Relaxed structures from a DFT study of a free-standing (011) film of 7 cation layers cut from monoclinic (P21/c) ZrO2; bare

They can include metastable forms, forms that only their symmetry keeps from distorting, and reference structures, such as a clean host or a free molecule. Many lattices were held, and may come from another functional. Learned potentials proposed many of the starting structures, and made any amorphous part.

A film (28 O and 14 Zr atoms), relaxed in r2SCAN+rVV10:
42
Lattice="5.1297 0 0 0.84 7.3948 0 0 0 26.4" pbc="T T F"
O 4.217 1.162 7.001
O 0.715 4.847 7.832
Zr 5.012 2.85 7.899
Zr 5.64 6.98 8.085
O 1.141 0.984 8.314
O 3.26 3.552 8.336
O 4.375 7.385 9.575
O 0.602 2.922 9.839
Zr 2.207 4.369 9.833
O 1.586 6.384 9.931
Zr 1.811 0.989 10.236
O 3.938 4.919 10.811
O 2.917 2.563 10.881
Zr 5.123 6.479 11.44
O 0.209 1.059 11.693
Zr 4.686 3.127 11.77
O 1.123 4.631 11.867
O 2.533 -0.001 12.023
O 3.538 3.769 13.354
O 5.764 6.552 13.498
Zr 1.361 0.658 13.607
O 0.708 2.71 13.63
Zr 1.783 4.67 13.92
O 3.132 1.224 14.471
O 2.929 6.25 14.566
Zr 4.26 2.798 15.117
O 5.331 4.774 15.418
Zr 4.718 6.833 15.44
O 0.294 0.947 15.567
O 2.483 3.679 15.737
O 2.723 0.095 17.022
O 4.903 2.859 17.174
Zr 1.333 4.42 17.318
O 0.736 6.436 17.325
Zr 0.983 0.915 17.78
O 3.085 4.951 18.11
O 1.995 2.651 18.415
Zr 4.265 6.581 18.802
Zr 3.914 3.125 18.874
O 4.421 1.126 19.116
O 5.221 4.661 19.289
O 2.595 7.36 19.399

A film (28 O and 14 Zr atoms), relaxed in r2SCAN+rVV10:
42
Lattice="5.1297 0 0 0.84 7.3948 0 0 0 26.4" pbc="T T F"
O 4.202 1.18 7.007
O 0.699 4.864 7.837
Zr 4.996 2.867 7.905
Zr 5.626 6.997 8.087
O 1.127 1.001 8.318
O 3.243 3.564 8.345
O 3.522 0.01 9.579
O 0.588 2.94 9.844
Zr 2.193 4.386 9.842
O 1.572 6.403 9.934
Zr 1.798 1.006 10.239
O 3.926 4.936 10.813
O 2.901 2.581 10.892
Zr 5.109 6.497 11.444
O 0.196 1.079 11.697
Zr 4.672 3.146 11.774
O 1.11 4.654 11.87
O 2.517 0.013 12.025
O 3.528 3.801 13.358
O 5.751 6.575 13.501
Zr 1.347 0.682 13.607
O 0.695 2.735 13.63
Zr 1.769 4.694 13.922
O 3.123 1.251 14.462
O 2.912 6.278 14.575
Zr 4.247 2.825 15.119
O 5.319 4.804 15.42
Zr 4.704 6.865 15.44
O 0.281 0.979 15.567
O 2.467 3.7 15.737
O 2.716 0.147 17.021
O 4.893 2.893 17.175
Zr 1.322 4.458 17.315
O 5.854 6.475 17.324
Zr 0.97 0.958 17.78
O 3.08 4.993 18.091
O 1.982 2.696 18.421
Zr 4.255 6.625 18.798
Zr 3.902 3.168 18.871
O 4.409 1.168 19.119
O 5.206 4.704 19.291
O 1.741 0.002 19.393
